Relaxed structures from a DFT study of O on B's site beside a vacancy of N in free-standing monolayer h-BN

They can include metastable forms and reference structures, such as a clean host or a free molecule. Learned potentials proposed many of the starting structures, and made any amorphous part.

A slab (B80N80O, charge +1, net moment 1 μB), relaxed in HSE06:
161
Lattice="22.4557 0 0 -11.2278 19.4472 0 0 0 16" pbc="T T F"
N -1.21 3.662 7.822
N 1.212 3.662 7.825
B -2.468 4.357 7.827
B 0.001 4.426 7.807
B 2.47 4.357 7.832
N 14.99 5.744 7.845
N -2.482 5.792 7.808
N 0.001 5.836 7.792
N 2.484 5.792 7.815
N 4.968 5.755 7.839
N 17.49 5.755 7.831
B -3.733 6.5 7.815
B -1.251 6.537 7.796
B 1.253 6.537 7.8
B 3.736 6.5 7.823
B 6.224 6.47 7.841
B 8.724 6.458 7.849
B 11.229 6.454 7.85
B 13.734 6.458 7.844
B 16.234 6.47 7.833
N -3.737 7.938 7.809
N 3.739 7.938 7.818
N 6.229 7.911 7.834
N 8.727 7.897 7.843
N 11.229 7.893 7.845
N 13.731 7.897 7.839
N 16.229 7.911 7.826
N -1.248 7.967 7.796
N 1.251 7.967 7.8
B -4.987 8.646 7.819
B 4.989 8.646 7.828
B 7.48 8.621 7.84
B 9.979 8.609 7.846
B 12.48 8.609 7.844
B 14.978 8.621 7.834
B -2.498 8.675 7.805
B 0.001 8.685 7.8
B 2.5 8.675 7.812
N -4.988 10.087 7.825
N -2.496 10.112 7.813
N 0.001 10.12 7.811
N 2.499 10.112 7.82
N 4.99 10.087 7.834
N 7.481 10.062 7.846
N 14.977 10.062 7.839
B -3.746 10.821 7.825
B -1.249 10.835 7.819
B 1.251 10.835 7.822
B 3.748 10.821 7.834
B 6.238 10.794 7.848
B 16.22 10.794 7.838
N -3.748 12.263 7.84
N -1.249 12.274 7.836
N 1.252 12.274 7.84
B -2.5 12.988 7.847
B 0.001 12.993 7.847
B 4.913 0.01 7.919
B 7.441 0.006 7.901
B 9.967 0.005 7.897
B 12.491 0.005 7.9
B 15.017 0.006 7.909
B 17.546 0.01 7.929
N 4.878 1.445 7.904
N 7.429 1.442 7.895
N 9.964 1.441 7.891
N 12.494 1.441 7.893
N 15.029 1.442 7.898
N 17.58 1.445 7.908
N 2.272 1.458 7.916
N 20.186 1.458 7.918
B 3.609 2.166 7.891
B 6.167 2.156 7.89
B 8.702 2.153 7.887
B 11.229 2.152 7.886
B 13.756 2.153 7.888
B 16.291 2.156 7.891
B 18.849 2.166 7.891
B -0.988 2.259 7.866
B 0.99 2.259 7.866
N 3.685 3.599 7.859
N 6.194 3.591 7.872
N 8.711 3.589 7.873
N 11.229 3.588 7.873
N 13.747 3.589 7.872
N 16.264 3.591 7.868
N 18.773 3.599 7.855
B 4.953 4.315 7.856
B 7.459 4.306 7.865
B 9.972 4.302 7.866
B 12.486 4.302 7.865
B 14.999 4.306 7.861
B 17.506 4.315 7.851
N 7.468 5.744 7.851
N 9.975 5.74 7.854
N 12.483 5.74 7.852
N 9.979 10.05 7.854
N 12.479 10.05 7.852
B 8.73 10.767 7.859
B 11.229 10.758 7.863
B 13.728 10.767 7.853
N -6.238 12.237 7.853
N 6.24 12.237 7.865
N 8.73 12.209 7.88
N 11.229 12.2 7.887
N 13.728 12.209 7.872
N 3.75 12.263 7.85
B 7.487 12.938 7.885
B 9.978 12.905 7.901
B 12.48 12.905 7.896
B 14.971 12.938 7.873
B -4.996 12.972 7.856
B 2.502 12.988 7.854
B 4.999 12.972 7.868
N 9.978 14.348 7.939
N 12.48 14.348 7.932
N -7.49 14.384 7.895
N -5.005 14.418 7.874
N -2.505 14.43 7.865
N 0.001 14.433 7.866
N 2.507 14.43 7.874
N 5.007 14.418 7.889
N 7.493 14.384 7.911
B -6.253 15.126 7.894
B -3.756 15.143 7.878
B -1.252 15.149 7.873
B 1.254 15.149 7.878
B 3.758 15.143 7.891
B 6.255 15.126 7.911
B 8.737 15.074 7.937
B 13.721 15.074 7.925
N -8.75 16.525 7.948
N -6.277 16.578 7.914
N -3.771 16.586 7.893
N -1.257 16.589 7.888
N 1.259 16.589 7.893
N 3.773 16.586 7.907
N 6.279 16.578 7.931
B -7.524 17.285 7.94
B -5.023 17.3 7.906
B -2.513 17.303 7.894
B 0.001 17.303 7.894
B 2.515 17.303 7.903
B 5.025 17.3 7.921
N -7.594 18.741 7.95
N -5.056 18.742 7.91
N -2.526 18.741 7.899
N 0.001 18.741 7.899
N 2.528 18.741 7.906
N 5.058 18.742 7.922
B 2.39 0.034 7.978
B 20.068 0.034 7.984
B 11.229 15.022 7.966
N 8.752 16.525 7.962
N 11.229 16.466 8.021
B 10.005 17.163 8.011
B 12.453 17.163 8.004
B 7.526 17.285 7.955
N 7.597 18.741 7.961
N -10.053 18.612 8.054
N 10.056 18.612 8.06
O 11.23 19.26 8.208

A slab (B80N80O), relaxed in HSE06:
161
Lattice="22.4557 0 0 -11.2278 19.4472 0 0 0 16" pbc="T T F"
N 1.209 3.654 7.55
B 0 4.413 7.531
N 0 5.832 7.508
N 2.481 5.789 7.537
B -1.25 6.531 7.524
B 1.25 6.531 7.517
N -1.249 7.965 7.522
N 1.249 7.965 7.517
B -2.498 8.673 7.546
B 0 8.682 7.518
B 2.498 8.673 7.541
N -2.498 10.111 7.549
N 0 10.119 7.524
N 2.498 10.111 7.549
B -1.25 10.834 7.535
B 1.25 10.834 7.537
N -1.251 12.273 7.538
N 1.251 12.273 7.543
B 0 12.992 7.538
N 0 14.432 7.54
B -1.255 15.147 7.545
N -1.258 16.587 7.546
B 0 17.301 7.55
B 4.892 0.002 7.627
B 7.431 0.002 7.578
B 9.963 0.002 7.561
B 12.493 0.002 7.569
B 15.025 0.002 7.6
N 4.873 1.442 7.619
N 7.425 1.44 7.583
N 9.962 1.439 7.572
N 12.494 1.439 7.581
N 15.031 1.44 7.606
N 17.583 1.442 7.643
B 6.155 2.149 7.598
B 8.695 2.149 7.582
B 11.228 2.149 7.583
B 13.76 2.149 7.599
B 16.301 2.149 7.623
B -0.985 2.235 7.625
B 0.985 2.235 7.618
B 3.591 2.154 7.627
B 18.865 2.154 7.648
N 3.68 3.596 7.59
N 6.19 3.589 7.597
N 8.708 3.587 7.596
N 11.228 3.587 7.602
N 13.748 3.587 7.613
N 16.266 3.589 7.622
N 18.776 3.596 7.611
N -1.209 3.654 7.558
B -2.462 4.347 7.573
B 2.462 4.347 7.558
B 4.944 4.309 7.589
B 7.453 4.303 7.602
B 9.969 4.3 7.61
B 12.487 4.3 7.618
B 15.003 4.303 7.623
B 17.512 4.309 7.612
N 7.466 5.744 7.615
N 9.973 5.74 7.635
N 12.483 5.74 7.642
N 14.99 5.743 7.634
N -2.481 5.789 7.551
N 4.966 5.754 7.582
N 17.49 5.754 7.603
B -3.731 6.495 7.575
B 3.731 6.496 7.559
B 6.219 6.469 7.606
B 8.721 6.459 7.639
B 16.237 6.469 7.623
N -3.738 7.937 7.572
N 3.738 7.937 7.561
N 6.228 7.911 7.62
N 16.228 7.911 7.631
B -4.987 8.646 7.605
B 4.987 8.647 7.598
N -4.989 10.088 7.612
N 4.989 10.088 7.613
B -3.748 10.822 7.581
B 3.748 10.822 7.586
N -3.75 12.262 7.583
N 3.75 12.262 7.596
B -5 12.975 7.626
B -2.503 12.988 7.557
B 2.503 12.988 7.568
B 5 12.975 7.643
N -5.008 14.417 7.624
N -2.507 14.428 7.556
N 2.507 14.428 7.571
N 5.008 14.417 7.647
B -3.762 15.143 7.584
B 1.255 15.147 7.553
B 3.762 15.143 7.605
N -3.773 16.584 7.577
N 1.258 16.587 7.555
N 3.773 16.584 7.601
B -5.034 17.298 7.608
B -2.518 17.3 7.558
B 2.519 17.3 7.575
B 5.034 17.298 7.635
N -5.062 18.739 7.597
N -2.529 18.739 7.561
N 0 18.739 7.556
N 2.529 18.739 7.578
N 5.062 18.739 7.623
B 17.564 0.002 7.652
N 2.267 1.459 7.678
N 20.189 1.459 7.693
B 11.228 6.455 7.655
B 13.735 6.458 7.65
N 8.725 7.899 7.668
N 11.228 7.895 7.69
N 13.73 7.899 7.675
B 7.479 8.624 7.659
B 9.977 8.614 7.702
B 12.479 8.614 7.704
B 14.977 8.624 7.665
N 7.481 10.065 7.689
N 9.978 10.053 7.746
N 12.478 10.053 7.746
N 14.975 10.065 7.687
B 6.239 10.798 7.663
B 8.731 10.776 7.742
B 13.725 10.776 7.738
B 16.217 10.798 7.657
N -6.24 12.239 7.67
N 6.24 12.239 7.685
B 14.966 12.947 7.735
N -7.494 14.388 7.749
B -6.26 15.131 7.678
B 6.26 15.131 7.703
N -6.28 16.576 7.664
N 6.28 16.576 7.691
B -7.539 17.29 7.727
N -7.6 18.737 7.685
N 7.6 18.737 7.708
B 2.344 0.012 7.771
B 20.112 0.012 7.786
B 11.228 10.768 7.78
N 8.731 12.215 7.787
N 11.228 12.204 7.845
N 13.725 12.215 7.777
B 7.489 12.947 7.75
N 7.494 14.388 7.77
B 13.713 15.091 7.841
N -8.755 16.53 7.837
B 7.539 17.29 7.751
B 9.979 12.922 7.858
B 12.477 12.922 7.852
N 9.979 14.356 7.932
N 12.478 14.356 7.924
B 8.743 15.09 7.858
N 8.755 16.53 7.855
B 11.229 15.057 8.011
B 10.005 17.206 8.014
B 12.452 17.206 8.005
N -10.045 18.63 7.981
N 10.046 18.63 7.989
N 11.229 16.481 8.136
O 11.231 19.217 8.492

A slab (B80N80O, charge -1, net moment 1 μB), relaxed in r2SCAN+rVV10:
161
Lattice="22.4948 0 0 -11.2474 19.4811 0 0 0 16" pbc="T T F"
N -10.032 18.695 7.221
B -8.886 19.454 7.347
N 2.312 1.457 7.417
B 1.014 2.191 7.44
N -2.483 5.782 7.448
N 17.52 5.76 7.446
B -3.732 6.494 7.446
N -3.742 7.941 7.449
N -7.554 18.769 7.42
B -6.318 19.479 7.45
B 7.46 0 7.487
B 9.986 0.001 7.498
B 12.509 0.001 7.485
B 15.034 -0.001 7.466
N 4.91 1.447 7.46
N 7.455 1.444 7.496
N 9.986 1.443 7.506
N 12.513 1.442 7.491
N 15.044 1.442 7.472
N 17.591 1.441 7.489
B 3.61 2.148 7.456
B 18.891 2.143 7.501
B -0.982 2.183 7.504
B 6.177 2.152 7.488
B 8.717 2.155 7.509
B 11.248 2.156 7.505
B 13.779 2.155 7.483
B 16.32 2.151 7.474
N -1.209 3.629 7.465
N 1.218 3.64 7.462
N 3.7 3.602 7.484
N 6.213 3.599 7.509
N 8.731 3.599 7.523
N 11.25 3.598 7.513
N 13.769 3.598 7.487
N 16.287 3.595 7.465
N 18.803 3.593 7.457
B -2.459 4.328 7.459
B 2.469 4.336 7.478
B 4.958 4.314 7.506
B 7.471 4.314 7.524
B 9.989 4.314 7.524
B 12.509 4.314 7.503
B 15.027 4.312 7.473
B 17.543 4.309 7.453
B 0.005 4.388 7.46
N 0.002 5.821 7.46
N 2.488 5.789 7.491
N 4.98 5.765 7.521
N 7.484 5.76 7.537
N 9.994 5.758 7.533
N 12.505 5.757 7.506
N 15.015 5.758 7.47
B -1.248 6.521 7.455
B 1.252 6.523 7.479
B 3.737 6.498 7.511
B 6.233 6.482 7.534
B 8.739 6.478 7.54
B 11.249 6.477 7.523
B 13.759 6.478 7.489
B 16.266 6.48 7.458
N 3.745 7.945 7.518
N 6.241 7.929 7.539
N 8.744 7.922 7.545
N 11.249 7.92 7.529
N 13.754 7.921 7.494
N 16.256 7.926 7.461
N -1.249 7.963 7.462
N 1.251 7.965 7.488
B 7.493 8.647 7.543
B 9.996 8.643 7.543
B 12.501 8.644 7.517
B 15.004 8.647 7.481
B -4.993 8.657 7.458
B -2.499 8.674 7.459
B 0.001 8.681 7.479
B 2.501 8.675 7.506
B 4.995 8.658 7.529
N -4.996 10.102 7.469
N -2.5 10.117 7.471
N 0 10.123 7.487
N 2.5 10.118 7.508
N 4.997 10.103 7.526
N 7.496 10.09 7.543
N 12.499 10.085 7.53
N 15 10.09 7.492
B -6.248 10.821 7.485
B -3.751 10.833 7.474
B -1.251 10.84 7.483
B 1.251 10.84 7.499
B 3.751 10.832 7.514
B 6.249 10.819 7.531
B 13.748 10.814 7.518
N -6.249 12.262 7.497
N -3.751 12.275 7.485
N -1.251 12.282 7.491
N 1.251 12.282 7.499
N 3.751 12.275 7.505
N 6.248 12.261 7.524
N 13.747 12.253 7.535
B -5.005 12.996 7.492
B -2.504 13.001 7.49
B -0.001 13.003 7.495
B 2.503 13 7.498
B 5.004 12.992 7.507
B 7.501 12.98 7.545
B 14.993 12.985 7.52
N -7.502 14.421 7.524
N -5.006 14.436 7.492
N -2.504 14.443 7.493
N 0 14.445 7.494
N 2.504 14.442 7.488
N 5.004 14.434 7.494
N 7.499 14.418 7.546
B -6.264 15.16 7.496
B -3.761 15.164 7.49
B -1.255 15.165 7.494
B 1.253 15.165 7.488
B 3.759 15.161 7.483
B 6.26 15.154 7.516
N -8.763 16.574 7.509
N -6.269 16.6 7.472
N -3.764 16.605 7.487
N -1.255 16.607 7.494
N 1.255 16.607 7.483
N 3.763 16.603 7.47
N 6.265 16.596 7.512
B -7.54 17.326 7.458
B -5.029 17.325 7.475
B -2.515 17.325 7.492
B -0.001 17.325 7.49
B 2.513 17.324 7.473
B 5.024 17.322 7.477
B 12.471 17.34 7.516
N -5.037 18.768 7.471
N -2.518 18.767 7.495
N 0.001 18.767 7.492
N 2.52 18.766 7.471
N 5.039 18.765 7.461
B 6.314 19.477 7.489
N 20.194 1.439 7.576
N 9.997 10.084 7.554
B 8.748 10.811 7.555
B 11.248 10.81 7.556
N 11.247 12.247 7.586
N 8.747 12.251 7.568
B 9.999 12.976 7.607
B 12.495 12.981 7.574
N 12.493 14.412 7.601
B 8.752 15.137 7.622
B 13.738 15.151 7.553
B 7.526 17.315 7.586
N 7.555 18.76 7.556
N 9.996 14.409 7.666
B 11.248 15.149 7.693
N 8.747 16.569 7.674
N 11.243 16.572 7.794
B 8.827 19.475 7.761
B 9.996 17.269 7.909
N 9.909 18.669 8.232
O 10.984 19.267 8.779

A slab (B80N80O, charge -1, net moment 1 μB), relaxed in r2SCAN+rVV10:
161
Lattice="22.4948 0 0 -11.2474 19.4811 0 0 0 16" pbc="T T F"
B 0.001 4.425 7.442
N -2.48 5.802 7.444
N 0.001 5.859 7.363
B -1.247 6.545 7.385
B 1.249 6.545 7.388
N -1.251 7.99 7.377
N 1.253 7.99 7.379
B -2.5 8.69 7.432
B 0.001 8.701 7.382
B 2.501 8.69 7.434
N 0.001 10.146 7.416
N -1.198 3.669 7.507
N 1.2 3.669 7.51
B -2.438 4.343 7.518
B 2.44 4.343 7.524
N 2.481 5.803 7.451
B -3.725 6.501 7.49
B 3.727 6.502 7.497
N -3.742 7.953 7.474
N 3.743 7.953 7.479
B -4.99 8.66 7.538
B 4.992 8.66 7.541
N -2.502 10.135 7.46
N 2.504 10.135 7.459
B -3.752 10.842 7.529
B 3.754 10.842 7.526
B -1.251 10.857 7.456
B 1.253 10.857 7.455
N -1.252 12.3 7.507
N 1.254 12.3 7.504
B 0.001 13.018 7.527
N 3.679 3.601 7.624
N 18.817 3.601 7.616
B 4.934 4.309 7.623
B 17.563 4.309 7.614
N 4.97 5.763 7.571
N 7.476 5.752 7.646
N 15.021 5.752 7.64
N 17.527 5.763 7.562
B 6.221 6.475 7.601
B 16.275 6.475 7.594
N 6.237 7.925 7.59
N 16.26 7.925 7.585
B 7.488 8.637 7.64
B 15.008 8.637 7.638
N -4.997 10.107 7.56
N 4.998 10.107 7.558
B -6.246 10.816 7.635
B 6.248 10.816 7.63
N -3.755 12.286 7.573
N 3.757 12.287 7.565
B -5.007 12.998 7.645
B -2.506 13.013 7.561
B 2.508 13.013 7.554
B 5.009 12.999 7.635
N -2.509 14.455 7.61
N 0.001 14.459 7.581
N 2.511 14.455 7.601
B -1.256 15.176 7.614
B 1.258 15.176 7.61
B 3.768 15.171 7.649
B 7.443 0.002 7.72
B 9.981 0.002 7.704
B 12.516 0.002 7.7
B 15.053 0.002 7.711
B 17.597 0.004 7.747
N 4.879 1.442 7.738
N 7.438 1.441 7.718
N 9.979 1.442 7.709
N 12.517 1.442 7.705
N 15.059 1.442 7.709
N 17.617 1.442 7.728
B -0.895 2.219 7.665
B 0.898 2.219 7.667
B 3.569 2.151 7.715
B 6.155 2.151 7.711
B 8.707 2.152 7.707
B 11.248 2.152 7.704
B 13.79 2.152 7.701
B 16.342 2.151 7.702
B 18.927 2.151 7.707
N 6.196 3.594 7.676
N 8.721 3.593 7.693
N 11.248 3.593 7.695
N 13.775 3.593 7.687
N 16.3 3.594 7.666
B 7.457 4.306 7.671
B 9.984 4.306 7.689
B 12.512 4.306 7.686
B 15.04 4.306 7.664
N 9.99 5.748 7.68
N 12.507 5.748 7.677
B 8.732 6.466 7.664
B 11.248 6.464 7.683
B 13.765 6.466 7.659
N 8.74 7.911 7.667
N 11.248 7.907 7.696
N 13.757 7.911 7.665
B 9.994 8.627 7.7
B 12.503 8.627 7.7
N 7.494 10.082 7.664
N 9.996 10.069 7.74
N 12.501 10.069 7.742
N 15.003 10.082 7.666
B 8.745 10.794 7.731
B 13.752 10.794 7.734
N -6.25 12.26 7.678
N 6.252 12.26 7.669
N -5.014 14.442 7.684
N 5.016 14.442 7.671
B -3.767 15.171 7.661
B 6.272 15.158 7.74
N -3.776 16.612 7.692
N -1.259 16.616 7.656
N 1.261 16.616 7.652
N 3.778 16.612 7.68
B -5.041 17.329 7.732
B -2.522 17.331 7.685
B 0.001 17.332 7.667
B 2.523 17.331 7.676
B 5.043 17.329 7.718
N -5.065 18.769 7.736
N -2.531 18.771 7.706
N 0.001 18.771 7.694
N 2.532 18.771 7.698
N 5.067 18.769 7.724
B 4.899 0.004 7.758
N 2.27 1.453 7.779
N 20.227 1.453 7.774
B 11.248 10.786 7.782
N 8.746 12.235 7.786
N 13.751 12.234 7.794
B 7.503 12.971 7.752
B 14.994 12.97 7.763
N -7.505 14.411 7.807
N 7.507 14.411 7.794
B -6.27 15.158 7.754
N -6.287 16.602 7.77
N 6.289 16.602 7.756
B -7.551 17.323 7.836
B 7.553 17.323 7.824
N -7.605 18.765 7.813
N 7.607 18.765 7.802
B 2.351 0.029 7.89
B 20.144 0.029 7.884
N 11.248 12.223 7.861
B 9.997 12.945 7.875
B 12.499 12.945 7.88
B 8.759 15.119 7.898
B 13.738 15.118 7.909
N -8.768 16.555 7.927
N 8.77 16.555 7.916
N 9.997 14.378 7.971
N 12.5 14.378 7.977
B 11.248 15.085 8.072
B 10.022 17.238 8.1
B 12.474 17.238 8.105
N -10.052 18.656 8.102
N 10.053 18.656 8.098
N 11.248 16.504 8.228
O 11.247 19.24 8.637

A slab (B80N80O, charge -1, net moment 1 μB), relaxed in HSE06:
161
Lattice="22.4557 0 0 -11.2278 19.4472 0 0 0 16" pbc="T T F"
N -10.028 18.668 7.209
B 7.447 0 7.32
B 9.968 0.001 7.326
B 12.488 0.001 7.346
N 4.9 1.445 7.321
N 7.442 1.442 7.323
N 9.968 1.441 7.334
N 2.307 1.456 7.333
B 3.601 2.144 7.337
B 6.164 2.148 7.326
B 8.701 2.151 7.333
N 6.202 3.593 7.338
N 8.716 3.593 7.346
B 4.949 4.307 7.347
B 7.458 4.306 7.347
N 2.497 10.101 7.349
B 1.249 10.822 7.348
N -1.249 12.262 7.349
N 1.249 12.262 7.339
B 0 12.982 7.337
B 2.499 12.979 7.347
N -2.5 14.419 7.34
N 0 14.421 7.328
N 2.5 14.418 7.347
B -3.755 15.138 7.349
B -1.252 15.139 7.328
B 1.251 15.139 7.334
N -3.758 16.576 7.33
N -1.253 16.579 7.321
N 1.254 16.579 7.333
B -5.021 17.295 7.336
B -2.511 17.295 7.322
B 0 17.296 7.326
N -7.543 18.736 7.328
N -5.029 18.735 7.322
N -2.514 18.735 7.319
N 0.002 18.735 7.329
B -8.875 19.417 7.284
B -6.309 19.445 7.323
B 15.009 0 7.383
N 12.492 1.44 7.357
N 15.019 1.44 7.394
B 16.293 2.147 7.425
B 1.014 2.189 7.383
B 11.229 2.152 7.351
B 13.756 2.151 7.381
N -1.206 3.623 7.444
N 1.216 3.634 7.39
N 3.694 3.597 7.351
N 11.23 3.593 7.365
N 13.745 3.591 7.394
N 16.26 3.589 7.426
N 18.771 3.586 7.448
B -2.455 4.322 7.447
B 2.465 4.329 7.369
B 9.972 4.307 7.363
B 12.487 4.307 7.387
B 15.002 4.305 7.415
B 17.513 4.302 7.436
B 0.005 4.38 7.411
N 9.977 5.748 7.382
N 12.484 5.748 7.405
N 14.989 5.748 7.426
N 17.49 5.75 7.435
N -2.478 5.772 7.434
N 0.002 5.811 7.402
N 2.484 5.78 7.367
N 4.972 5.756 7.353
N 7.472 5.75 7.361
B -3.725 6.483 7.433
B -1.245 6.511 7.413
B 1.25 6.512 7.379
B 3.731 6.487 7.358
B 6.222 6.471 7.361
B 8.724 6.467 7.381
B 11.23 6.466 7.406
B 13.736 6.466 7.425
B 16.239 6.469 7.434
N -3.735 7.928 7.425
N -1.247 7.95 7.399
N 3.739 7.932 7.356
N 6.231 7.915 7.371
N 8.729 7.908 7.403
N 11.23 7.906 7.432
N 13.731 7.908 7.444
N 16.229 7.913 7.44
N 1.249 7.952 7.368
B -4.984 8.643 7.431
B 4.987 8.644 7.364
B 7.481 8.632 7.397
B 9.979 8.628 7.436
B 14.978 8.633 7.449
B -2.495 8.66 7.406
B 0.001 8.666 7.375
B 2.497 8.661 7.356
N -4.987 10.085 7.426
N -2.495 10.1 7.39
N 0.001 10.106 7.36
N 4.989 10.086 7.371
N 7.483 10.073 7.42
B -6.237 10.803 7.443
B -3.745 10.815 7.401
B -1.249 10.822 7.366
B 3.746 10.815 7.359
B 6.238 10.801 7.404
N -6.238 12.241 7.439
N 6.238 12.24 7.422
N -3.745 12.255 7.385
N 3.745 12.254 7.361
B -4.997 12.974 7.402
B -2.5 12.98 7.357
B 4.996 12.971 7.395
N -4.998 14.412 7.381
N 4.997 14.41 7.405
B -6.254 15.135 7.403
B 3.753 15.136 7.374
N -6.26 16.571 7.365
N 3.758 16.576 7.375
B -7.529 17.296 7.376
B 2.509 17.295 7.352
B 5.016 17.292 7.415
N 2.517 18.735 7.357
N 5.032 18.733 7.405
N 17.563 1.439 7.457
B 18.859 2.139 7.483
B -0.98 2.183 7.48
B 12.48 8.629 7.454
N 9.98 10.067 7.473
N 12.478 10.067 7.484
N 14.975 10.073 7.461
B 8.733 10.793 7.467
B 11.229 10.791 7.504
B 13.725 10.796 7.484
N 8.731 12.229 7.509
N 13.723 12.232 7.501
B 7.488 12.957 7.48
B 12.474 12.958 7.544
B 14.967 12.964 7.47
N -7.489 14.397 7.464
N 7.485 14.392 7.506
B 6.25 15.128 7.462
B 13.714 15.126 7.508
N -8.749 16.546 7.462
N 6.254 16.568 7.474
B 12.45 17.315 7.487
N 7.542 18.728 7.541
B 6.304 19.444 7.455
N 20.161 1.437 7.558
N 11.227 12.226 7.552
B 9.981 12.953 7.571
N 9.978 14.383 7.645
N 12.472 14.387 7.574
B 8.736 15.109 7.602
B 7.512 17.285 7.569
B 11.228 15.122 7.672
N 8.73 16.539 7.667
N 11.223 16.542 7.774
B 8.809 19.442 7.751
B 9.978 17.234 7.901
N 9.888 18.635 8.23
O 10.939 19.222 8.791

A slab (B80N80O, charge -2), relaxed in r2SCAN+rVV10:
161
Lattice="22.4948 0 0 -11.2474 19.4811 0 0 0 16" pbc="T T F"
N 10.034 18.663 6.933
B 8.923 19.412 7.223
N 17.593 1.439 7.44
N 20.2 1.435 7.387
B 10.02 17.373 7.419
N 7.557 18.759 7.439
N 7.456 1.44 7.512
N 9.986 1.441 7.497
N 12.513 1.441 7.489
N 15.044 1.44 7.474
B 16.332 2.144 7.472
B 18.911 2.125 7.463
B -0.989 2.153 7.532
B 8.716 2.153 7.516
B 11.25 2.155 7.501
B 13.785 2.152 7.489
N 8.729 3.598 7.545
N 11.249 3.599 7.521
N 13.769 3.598 7.509
N 16.288 3.595 7.509
B 12.511 4.314 7.532
B 15.033 4.31 7.53
N -3.76 16.599 7.538
N -1.253 16.601 7.541
B -5.025 17.32 7.54
B -2.513 17.32 7.522
B 0.001 17.321 7.533
B 2.515 17.321 7.543
B 5.028 17.321 7.541
B 7.538 17.324 7.519
N -5.032 18.761 7.501
N -2.515 18.763 7.497
N 0.001 18.763 7.504
N 2.518 18.763 7.506
N 5.037 18.762 7.496
B -6.315 19.473 7.536
B -3.786 19.477 7.499
B -1.26 19.479 7.497
B 1.265 19.478 7.498
B 3.793 19.476 7.49
B 6.332 19.468 7.461
N 4.912 1.439 7.565
B 3.598 2.13 7.629
B 6.172 2.146 7.553
N 6.21 3.595 7.59
N 18.804 3.588 7.559
B 7.465 4.31 7.587
B 9.988 4.314 7.55
B 17.551 4.301 7.564
N 7.481 5.758 7.629
N 9.992 5.76 7.588
N 12.504 5.76 7.571
N 15.014 5.759 7.577
N 17.52 5.758 7.626
B 8.735 6.479 7.627
B 11.248 6.481 7.6
B 13.76 6.48 7.594
B 16.269 6.477 7.62
N 11.248 7.925 7.642
N 13.753 7.925 7.636
N -5.004 14.433 7.62
N -2.503 14.437 7.605
N -0.001 14.439 7.622
N 2.5 14.437 7.638
N 5 14.432 7.649
B -6.263 15.16 7.636
B -3.76 15.159 7.586
B -1.253 15.16 7.587
B 1.253 15.16 7.606
B 3.759 15.16 7.618
B 6.261 15.161 7.632
N -6.261 16.596 7.599
N 1.253 16.601 7.559
N 3.759 16.599 7.568
N 6.261 16.594 7.566
N 8.755 16.581 7.579
N -7.544 18.757 7.598
N 2.322 1.43 7.672
B 0.969 2.126 7.716
N -1.214 3.614 7.704
N 3.694 3.589 7.675
B -2.457 4.312 7.669
B 4.946 4.302 7.656
N -2.485 5.775 7.736
N 4.975 5.757 7.708
B -3.731 6.485 7.695
B 6.226 6.476 7.683
N -3.744 7.938 7.72
N 6.238 7.925 7.712
N 8.742 7.924 7.667
N 16.255 7.927 7.657
B 7.49 8.649 7.7
B -4.993 8.655 7.691
B 4.99 8.652 7.745
B 9.995 8.651 7.672
B 12.5 8.651 7.658
B 15.004 8.651 7.659
N -4.998 10.102 7.695
N -2.501 10.111 7.737
N 4.994 10.098 7.74
N 7.494 10.093 7.718
N 9.996 10.092 7.707
N 12.498 10.093 7.698
N 14.998 10.096 7.683
B -6.25 10.826 7.687
B -3.752 10.829 7.702
B -1.252 10.833 7.737
B 3.748 10.828 7.742
B 6.246 10.822 7.723
B 8.747 10.824 7.718
B 11.247 10.826 7.72
B 13.746 10.826 7.704
N -6.251 12.267 7.68
N -3.751 12.272 7.671
N -1.252 12.276 7.691
N 1.248 12.275 7.71
N 3.748 12.27 7.709
N 6.246 12.261 7.71
N 8.747 12.261 7.725
N 13.745 12.265 7.729
B -7.506 12.999 7.7
B -5.005 12.995 7.657
B -2.504 12.996 7.655
B -0.001 12.997 7.675
B 2.501 12.996 7.687
B 5.002 12.994 7.691
B 7.5 12.993 7.707
B 10 13.003 7.736
N -7.505 14.435 7.688
N 7.497 14.424 7.68
N 10 14.43 7.725
B 8.755 15.17 7.673
B -7.53 17.322 7.662
N 1.207 3.6 7.84
B 2.451 4.303 7.795
B -0.003 4.356 7.814
N 2.481 5.768 7.828
B -1.249 6.505 7.802
B 1.245 6.503 7.85
B 3.727 6.481 7.774
N 3.74 7.934 7.78
N -1.251 7.953 7.803
N 1.248 7.952 7.836
B -2.499 8.666 7.756
B -0.002 8.669 7.811
B 2.496 8.664 7.801
N -0.002 10.114 7.776
N 2.497 10.109 7.773
B 1.249 10.832 7.756
N 11.247 12.261 7.752
B 12.492 13.005 7.768
N 12.493 14.435 7.814
B -8.764 15.18 7.756
B 11.242 15.198 7.794
N -8.761 16.608 7.782
N 11.239 16.617 7.815
N -0.003 5.802 7.852
B -8.822 19.459 7.857
B -10.027 17.364 8
N -9.895 18.733 8.427
O -10.857 19.469 9.067
